Relaxed crystal structures

RbNbOI4 (C2), relaxed in rev-vdW-DF2:
{"group": "C2", "cell": {"a": 14.412, "b": 4.077, "c": 8.401, "beta": 107.3}, "sites": [["Rb", "2a", 0, 0, 0], ["Nb", "2b", 0, 0.5678, 0.5], ["O", "2b", 0, 0.0053, 0.5], ["I", "4c", 0.143, 0.4971, 0.3411], ["I", "4c", 0.1471, 0.4985, 0.804]]}

NbO2I (Ama2), relaxed in rev-vdW-DF2:
{"group": "Ama2", "cell": {"a": 3.784, "b": 20.935, "c": 3.918}, "sites": [["Nb", "4b", 0.25, 0.0666, 0.04], ["O", "4b", 0.75, 0.0322, -0.0031], ["O", "4b", 0.25, 0.0736, 0.501], ["I", "4b", 0.75, 0.1756, -0.0083]]}

Rb2O (Fm-3m), relaxed in rev-vdW-DF2:
{"group": "Fm-3m", "cell": {"a": 6.753}, "sites": [["Rb", "8c", 0.25, 0.25, 0.25], ["O", "4a", 0, 0, 0]]}

Rb2O (P-3m1), relaxed in rev-vdW-DF2:
{"group": "P-3m1", "cell": {"a": 4.186, "c": 5.937}, "sites": [["O", "1a", 0, 0, 0], ["Rb", "2d", "1/3", "2/3", 0.2209]]}

RbI3 (C2/m), relaxed in rev-vdW-DF2:
{"group": "C2/m", "cell": {"a": 16.113, "b": 4.891, "c": 9.309, "beta": 100.74}, "sites": [["Rb", "4i", -0.0004, 0.5, 0.2139], ["I", "4i", 0.1419, 0, 0.0486], ["I", "4i", 0.1496, 0, 0.3916], ["I", "4i", 0.1518, 0, 0.7131]]}

RbI2 (P-1), relaxed in rev-vdW-DF2:
{"group": "P-1", "cell": {"a": 9.549, "b": 5.313, "c": 12.569, "alpha": 87.76, "beta": 92.57, "gamma": 62.35}, "sites": [["I", "1a", 0, 0, 0], ["I", "1d", 0.5, 0, 0], ["Rb", "2i", 0.1818, 0.3261, 0.1679], ["Rb", "2i", 0.6669, 0.3367, 0.1779], ["I", "2i", 0.9772, 0.7868, 0.3692], ["I", "2i", 0.3104, 0.7224, 0.3525], ["I", "2i", 0.6635, 0.8148, 0.3774]]}

RbI3 (C2/m), relaxed in rev-vdW-DF2:
{"group": "C2/m", "cell": {"a": 5.899, "b": 15.343, "c": 8.098, "beta": 95.77}, "sites": [["Rb", "4i", 0.2398, 0, 0.707], ["I", "4g", 0, 0.1476, 0], ["I", "8j", 0.2171, 0.3518, 0.6734]]}

RbI2 (P-1), relaxed in rev-vdW-DF2:
{"group": "P-1", "cell": {"a": 9.551, "b": 5.311, "c": 13.242, "alpha": 78.35, "beta": 71.5, "gamma": 62.23}, "sites": [["I", "2i", 0.2615, 0.9853, 0.9985], ["Rb", "2i", 0.8519, 0.3278, 0.1642], ["Rb", "2i", 0.3255, 0.3354, 0.1803], ["I", "2i", 0.5432, 0.7833, 0.3688], ["I", "2i", 0.8846, 0.726, 0.3494], ["I", "2i", 0.2244, 0.8124, 0.38]]}

RbI3 (Fmmm), relaxed in rev-vdW-DF2:
{"group": "Fmmm", "cell": {"a": 5.265, "b": 17.756, "c": 16.03}, "sites": [["Rb", "8h", 0, 0.3726, 0], ["I", "8i", 0, 0, 0.1398], ["I", "16m", 0, 0.1678, 0.1457]]}

RbI3 (Cmcm), relaxed in rev-vdW-DF2:
{"group": "Cmcm", "cell": {"a": 5.125, "b": 15.026, "c": 9.622}, "sites": [["Rb", "4c", 0.5, 0.0218, 0.25], ["I", "4c", 0, 0.8496, 0.25], ["I", "8f", 0, 0.1454, 0.0579]]}

RbI2 (P-1), relaxed in r2SCAN:
{"group": "P-1", "cell": {"a": 9.349, "b": 5.475, "c": 13.399, "alpha": 78.55, "beta": 74.22, "gamma": 61.95}, "sites": [["I", "2i", 0.2541, 0.9843, 0.9947], ["Rb", "2i", 0.8576, 0.3363, 0.1713], ["Rb", "2i", 0.3305, 0.3246, 0.1726], ["I", "2i", 0.5404, 0.7854, 0.365], ["I", "2i", 0.883, 0.7531, 0.3563], ["I", "2i", 0.2152, 0.8008, 0.364]]}

NbOI2 (C2), relaxed in rev-vdW-DF2:
{"group": "C2", "cell": {"a": 15.335, "b": 3.886, "c": 7.537, "beta": 105.39}, "sites": [["Nb", "4c", -0.0006, 0.04, 0.2078], ["O", "4c", -0.001, 0.5245, 0.2131], ["I", "4c", 0.1552, 0.0216, 0.0862], ["I", "4c", 0.1281, 0.0191, 0.5678]]}
